Relaxed surfaces of PbTiO3 (P4mm)

Miller indices refer to the conventional cell with roughly a = 3.9 Å, c = 4.2 Å. A slab's termination, or an adsorbate's site, needn't be the most stable one. Unless it was free, the lattice is the bulk crystal's, which may come from another functional.

A (111) slab (36 O, 12 Pb and 12 Ti atoms), relaxed in PBEsol with the first 26 atoms held:
60
Lattice="5.7514 0 0 0.571 9.6094 0 0 0 28.4962" pbc="T T F"
O 5.414 2.919 11.947
O 2.824 7.723 11.947
O 3.839 0.519 11.952
O 2.544 2.922 11.952
O 1.249 5.324 11.952
O 5.705 7.726 11.952
Ti 0.968 3.623 12.897
Ti 4.129 8.427 12.897
Pb 3.717 2.004 13.954
Pb 1.127 6.808 13.954
O 2.824 4.623 14.246
O 5.985 9.427 14.246
O 1.249 2.224 14.25
O 5.705 4.626 14.25
O 4.41 7.028 14.25
O 3.115 9.431 14.25
Ti 0.968 0.522 15.196
Ti 4.129 5.327 15.196
Pb 1.127 3.708 16.252
Pb 4.288 8.513 16.252
O 2.824 1.522 16.545
O 5.705 1.525 16.549
O 4.41 3.928 16.549
O 3.115 6.33 16.549
O 5.985 6.327 16.545
O 1.82 8.732 16.549
O 0.451 0.426 7.231
O 3.71 5.509 7.153
Pb 2.456 7.476 7.33
O 4.248 8.537 7.802
Pb 0.895 2.34 8.302
Ti 5.68 9.331 8.449
Ti 3.9 5.194 8.841
O 3.69 3.503 9.494
O 0.999 8.29 9.539
O 5.023 1.209 9.584
O 2.536 6.145 9.596
O 5.458 5.827 9.671
O 2.144 1.233 9.762
Ti 3.513 1.947 10.601
Ti 0.948 6.7 10.593
Pb 0.606 0.277 11.546
Pb 3.689 5.12 11.861
Ti 4.18 2.177 17.512
Ti 1.532 7.103 17.52
Pb 1.159 0.516 18.522
Pb 4.326 5.526 18.491
O 3.278 7.918 18.691
O 4.49 0.776 18.823
O 0.554 8.07 18.835
O 5.74 3.147 18.86
O 1.698 5.623 18.881
O 3.002 3.012 19.024
Ti 1.463 3.916 19.547
Ti 4.572 8.491 19.802
Pb 4.205 2.032 20.768
O 4.941 6.955 20.754
O 3.301 0.018 21.014
Pb 1.347 6.619 21.071
O 1.323 4.282 21.251

A (100) slab (12 O, 4 Pb and 4 Ti atoms), relaxed in PBEsol with the first 10 atoms held:
20
Lattice="3.8597 0 0 0 4.264 0 0 0 28.2089" pbc="T T F"
O 1.93 0.521 11.21
Ti 1.93 2.283 11.21
O 0 2.661 11.21
O 1.93 2.661 13.14
Pb 0 4.243 13.14
O 1.93 0.521 15.069
Ti 1.93 2.283 15.069
O 0 2.661 15.069
O 1.93 2.661 16.999
Pb 0 4.243 16.999
O 0 2.63 7.239
O 1.93 0.55 7.421
Ti 1.93 2.299 7.455
Pb 0 0.058 9.112
O 1.93 2.625 9.251
O 0 2.681 18.935
O 1.93 0.494 18.984
Ti 1.93 2.271 18.977
O 1.93 2.682 20.817
Pb 0 4.068 20.796

A (102) slab (36 O, 12 Pb and 12 Ti atoms), relaxed in PBEsol with the first 24 atoms held:
60
Lattice="7.7194 0 0 0 8.8187 0 0 0 25.9041" pbc="T T F"
O 1.93 0.624 11.082
O 5.79 0.624 11.082
O 0 5.038 11.089
O 3.86 5.038 11.089
Pb 0 7.492 11.541
Pb 3.86 7.492 11.541
O 1.93 3.348 12.022
O 5.79 3.348 12.022
Ti 1.93 1.476 12.624
Ti 5.79 1.476 12.624
O 1.93 6.065 12.949
O 5.79 6.065 12.949
O 0 1.659 12.955
O 3.86 1.659 12.955
Pb 0 4.113 13.407
Pb 3.86 4.113 13.407
O 1.93 8.789 13.889
O 5.79 8.789 13.889
Ti 1.93 6.916 14.49
Ti 5.79 6.916 14.49
O 1.93 2.686 14.815
O 5.79 2.686 14.815
O 0 7.099 14.822
O 3.86 7.099 14.822
O 2.118 6.928 7.453
O 5.526 6.882 7.497
Pb 3.727 5.381 7.628
Pb 7.547 5.704 8.191
O 1.847 1.038 8.281
O 5.786 1.032 8.254
Ti 1.933 8.097 8.793
Ti 5.674 8.118 8.803
O 1.995 4.171 9.126
O 5.824 4.161 9.14
O 7.681 8.026 9.066
O 3.822 8.312 9.287
Pb 3.726 1.87 9.412
Pb 7.608 1.864 9.379
O 1.924 6.721 10.257
O 5.787 6.714 10.256
Ti 1.949 4.854 10.747
Ti 5.766 4.846 10.766
Pb 3.85 0.772 15.263
Pb 7.71 0.773 15.263
O 1.932 5.484 15.857
O 5.791 5.484 15.856
Ti 1.931 3.509 16.355
Ti 5.79 3.509 16.355
O 0.001 3.824 16.647
O 3.861 3.824 16.647
O 1.941 8.12 16.713
O 5.801 8.12 16.713
Pb 0.004 6.278 17.063
Pb 3.864 6.278 17.063
O 1.932 2.002 17.516
O 5.792 2.002 17.515
Ti 1.897 0.35 18.153
Ti 5.757 0.35 18.152
O 0.061 0.096 18.647
O 3.921 0.096 18.647

A (210) slab (42 O, 14 Pb and 14 Ti atoms), relaxed in PBEsol:
70
Lattice="8.6305 0 0 0 8.5279 0 0 0 26.7827" pbc="T T F"
O 3.397 1.399 7.179
O 2.091 7.295 7.511
Pb 0.054 8.326 7.493
O 2.662 4.112 7.875
O 6.691 1.641 8.257
Ti 2.527 2.325 8.328
O 6.872 6.09 8.309
Ti 2.338 5.843 8.474
Pb 4.891 0.27 8.572
O 0.82 1.623 8.773
Pb 5.522 4.356 8.951
O 0.789 5.738 9.349
O 3.488 1.782 9.842
Ti 7.617 1.909 9.778
O 3.593 6.02 9.811
O 7.963 8.115 9.817
Ti 7.669 6.319 9.883
O 7.567 3.698 10
O 6.022 1.511 10.82
Pb 1.684 0.078 10.874
O 6.052 5.92 10.867
Pb 1.492 4.156 11.051
O 0.042 1.606 11.638
O 4.408 3.776 11.603
Ti 4.297 6.278 11.615
Ti 4.358 2.022 11.659
O 4.252 8.024 11.689
O 8.58 5.807 11.777
O 2.594 1.693 12.437
Pb 6.852 0.063 12.493
Pb 6.826 4.282 12.518
O 2.564 5.806 12.47
O 0.912 8.017 13.318
O 5.209 1.645 13.382
Ti 0.869 1.963 13.392
O 5.147 5.909 13.401
Ti 0.858 6.227 13.391
O 0.814 3.753 13.464
Pb 3.531 0.018 14.265
O 7.793 1.542 14.313
Pb 3.505 4.327 14.29
O 7.763 5.957 14.345
O 1.777 1.543 15.006
O 6.105 3.76 15.094
O 1.684 5.87 15.145
Ti 5.999 6.286 15.124
Ti 6.059 2.014 15.168
O 5.948 8.04 15.179
Pb 0.234 8.42 15.732
O 4.305 1.656 15.915
Pb 0.043 4.342 15.909
O 4.334 5.775 15.963
O 2.79 7.962 16.783
Ti 2.688 2.056 16.899
O 6.869 6.045 16.941
O 6.763 1.756 16.972
O 2.394 3.851 16.965
Ti 2.739 6.173 17.005
O 0.938 1.474 17.434
Pb 4.835 0.092 17.831
O 0.906 5.887 18.01
Pb 5.466 4.534 18.211
Ti 8.019 1.579 18.309
O 3.484 1.826 18.474
O 3.665 5.904 18.526
Ti 7.83 6.589 18.454
O 7.695 8.376 18.908
O 8.266 3.031 19.272
Pb 1.672 4.062 19.29
O 6.96 5.663 19.604

A (100) slab (24 O, 8 Pb and 8 Ti atoms), relaxed in PBEsol:
40
Lattice="3.8597 0 0 0 8.5279 0 0 0 30.1388" pbc="T T F"
O 1.93 6.889 7.453
Pb 0 8.33 7.477
O 1.93 0.761 8.92
O 0 2.703 9.232
Ti 1.93 6.386 9.179
O 1.93 4.618 9.341
O 0 6.925 9.325
Ti 1.93 2.498 9.41
O 1.93 2.564 11.236
Pb 0 4.3 11.184
O 1.93 6.984 11.179
Pb 0 8.496 11.16
O 0 2.653 13.147
O 1.93 4.813 13.08
Ti 1.93 6.58 13.082
O 0 6.954 13.119
O 1.93 0.504 13.192
Ti 1.93 2.258 13.202
O 1.93 2.66 15.086
Pb 0 4.246 15.062
O 1.93 6.924 15.053
Pb 0 8.51 15.077
O 1.93 4.768 16.947
Ti 1.93 6.522 16.937
O 0 2.69 17.02
O 0 6.917 16.992
O 1.93 0.549 17.058
Ti 1.93 2.316 17.057
O 1.93 6.828 18.902
Pb 0 0.036 18.955
O 1.93 2.72 18.959
Pb 0 4.232 18.979
Ti 1.93 6.762 20.729
O 1.93 0.355 20.797
O 0 2.661 20.814
O 0 6.967 20.907
Ti 1.93 2.122 20.96
O 1.93 5.025 21.219
O 1.93 2.625 22.686
Pb 0 4.066 22.662

A (001) slab (24 O, 8 Pb and 8 Ti atoms), relaxed in PBEsol with the first 22 atoms held:
40
Lattice="3.8597 0 0 0 7.7194 0 0 0 31.7558" pbc="T T F"
Pb 0 0 11.614
Pb 0 3.86 11.614
O 1.93 1.93 12.156
O 1.93 5.79 12.156
Ti 1.93 1.93 13.917
Ti 1.93 5.79 13.917
O 1.93 0 14.296
O 0 1.93 14.296
O 1.93 3.86 14.296
O 0 5.79 14.296
Pb 0 0 15.878
Pb 0 3.86 15.878
O 1.93 1.93 16.42
O 1.93 5.79 16.42
Ti 1.93 1.93 18.181
Ti 1.93 5.79 18.181
O 1.93 0 18.56
O 0 1.93 18.56
O 1.93 3.86 18.56
O 0 5.79 18.56
Pb 0 0 20.142
Pb 0 3.86 20.142
Pb 0 0 7.781
O 1.93 1.621 7.91
O 1.93 6.098 7.91
Ti 1.93 1.949 9.611
Ti 1.93 5.771 9.611
O 0 1.868 10
O 1.93 3.86 10.02
O 0 5.852 10
O 1.93 0 10.108
O 1.93 1.968 20.729
O 1.93 5.751 20.729
Ti 1.93 1.832 22.471
Ti 1.93 5.888 22.471
O 1.93 0 22.724
O 0 2.041 22.931
O 0 5.678 22.931
O 1.93 3.86 23.132
Pb 0 3.86 24.335

A (212) slab (27 O, 9 Pb and 9 Ti atoms), relaxed in PBEsol with the first 16 atoms held:
45
Lattice="5.7514 0 0 -2.5902 8.2327 0 0 0 27.4495" pbc="T T F"
Pb -2.034 6.598 11.704
O 1.249 6.726 12.05
Ti 0.968 4.828 12.483
O 2.544 0.8 12.721
O 5.414 0.799 12.716
Pb 3.717 2.979 13.046
O 1.249 3.107 13.392
Ti 0.968 1.209 13.824
O -0.046 5.414 14.063
O 2.824 5.412 14.058
Pb 1.127 7.593 14.387
O -1.341 7.721 14.733
Ti -1.622 5.823 15.166
O -0.046 1.795 15.404
O 2.824 1.793 15.399
Pb 1.127 3.974 15.729
O -1.764 7.765 7.261
Pb 0.225 4.79 7.861
O -0.899 3.153 8.676
O 1.929 3.666 8.835
Ti -1.827 7.438 8.871
O -1.728 5.604 9.242
Ti 3.431 3.819 9.745
O -0.362 8.073 9.943
O 2.496 8.057 9.979
Pb 0.437 2.214 10.334
O 3.727 2.115 10.762
Ti 3.548 0.229 11.076
O -0.297 4.323 11.375
O 2.599 4.469 11.429
O 4.352 4.1 16.111
Ti 4.165 2.137 16.518
O 0.125 6.317 16.689
O 3.119 6.415 16.818
Pb 1.092 0.337 17.042
O 4.439 0.446 17.39
Ti 1.34 6.823 17.883
O 0.047 2.821 18.042
O 3.03 2.716 18.076
Pb -1.46 5.007 18.291
O 1.753 5.18 18.841
Ti 1.508 3.321 18.96
O 0.304 7.564 19.171
Pb 3.682 1.286 19.92
O 1.757 2.404 20.441

A (201) slab (42 O, 14 Pb and 14 Ti atoms), relaxed in PBEsol with the first 28 atoms held:
70
Lattice="7.7194 0 0 0 9.3607 0 0 0 27.0071" pbc="T T F"
O 1.93 3.564 11.09
O 5.79 3.564 11.09
Ti 1.93 5.168 11.816
Ti 5.79 5.168 11.816
O 1.93 0.833 11.972
O 5.79 0.833 11.972
O 0 5.513 11.972
O 3.86 5.513 11.972
Pb 0 2.274 12.624
Pb 3.86 2.274 12.624
O 1.93 7.448 12.848
O 5.79 7.448 12.848
Ti 1.93 9.053 13.574
Ti 5.79 9.053 13.574
O 0 0.037 13.73
O 3.86 0.037 13.73
O 1.93 4.718 13.73
O 5.79 4.718 13.73
Pb 0 6.159 14.383
Pb 3.86 6.159 14.383
O 1.93 1.972 14.606
O 5.79 1.972 14.606
Ti 1.93 3.577 15.332
Ti 5.79 3.577 15.332
O 0 3.922 15.488
O 3.86 3.922 15.488
O 1.93 8.602 15.488
O 5.79 8.602 15.488
Pb 0 0.297 7.795
O 2.016 5.278 7.758
O 5.704 5.278 7.758
O 0 7.29 8.166
O 1.779 2.362 8.458
O 5.94 2.362 8.458
Ti 1.958 6.824 8.483
Ti 5.761 6.824 8.483
O 3.86 7.268 8.458
Pb 3.86 3.779 8.648
Pb 0 3.87 8.968
O 1.749 9.062 9.256
O 5.971 9.062 9.256
Ti 1.95 1.371 9.987
Ti 5.77 1.371 9.987
O 3.86 1.606 10.188
O 0 1.637 10.282
O 1.885 6.396 10.272
O 5.834 6.396 10.272
Pb 3.86 7.886 10.865
Pb 0 7.913 10.995
Pb 0 0.546 16.13
Pb 3.86 0.609 16.099
O 1.963 5.731 16.382
O 5.757 5.731 16.382
Ti 1.89 7.376 17.18
Ti 5.829 7.376 17.18
O 0 7.617 17.198
O 3.86 7.87 17.156
O 1.896 3.07 17.309
O 5.823 3.07 17.309
Pb 0 4.633 17.824
Pb 3.86 4.87 17.868
O 1.959 0.312 18.188
O 5.76 0.312 18.188
Ti 1.933 1.94 18.748
Ti 5.787 1.94 18.748
O 2.243 6.735 18.851
O 5.476 6.735 18.851
O 3.86 2.2 19.25
O 0 2.266 19.221
Pb 3.86 8.196 19.505
